Relaxed structures: Fm-3m CaTe(100) on Fm-3m Xe(100)

1 cell of CaTe(100) on 1 of Xe(100), with [01-1] along [011]; the film is strained by −3.8% and −3.8% in the plane and +1.3% along its normal. The learned potential PET-MAD placed the film on the substrate, for up to three pairs of terminations. DFT then relaxed up to 6 Å on each side of the interface, with the rest of the substrate held and the rest of the film rigid, and the same atoms of each slab alone.

The interface (6 Ca, 6 Te and 6 Xe atoms), relaxed in r2SCAN+rVV10:
18
Lattice="4.3282 0 0 0 4.3282 0 0 0 50.4" pbc="T T F"
Xe 2.141 2.17 7.635
Xe 4.317 4.323 10.794
Xe 2.164 2.164 13.913
Xe 0 0 16.974
Xe 2.152 2.155 20.096
Xe 0.007 4.297 23.16
Te 2.192 2.117 26.548
Ca 0.028 4.28 26.752
Ca 2.192 2.115 29.785
Te 0.028 4.279 29.872
Te 2.194 2.113 33.048
Ca 0.029 4.277 33.048
Ca 2.194 2.113 36.27
Te 0.029 4.277 36.27
Te 2.194 2.112 39.452
Ca 0.029 4.276 39.521
Ca 2.191 2.113 42.569
Te 0.026 4.277 42.765

The strained slab of Fm-3m CaTe(100) alone (6 Ca and 6 Te atoms), relaxed in r2SCAN+rVV10:
12
Lattice="4.3282 0 0 0 4.3282 0 0 0 30.24" pbc="T T F"
Te 2.195 2.113 7.014
Ca 0.031 4.277 7.21
Ca 2.193 2.113 10.258
Te 0.029 4.277 10.327
Te 2.194 2.113 13.509
Ca 0.029 4.277 13.509
Ca 2.194 2.113 16.731
Te 0.029 4.277 16.731
Te 2.194 2.112 19.913
Ca 0.029 4.276 19.983
Ca 2.191 2.113 23.031
Te 0.026 4.277 23.226
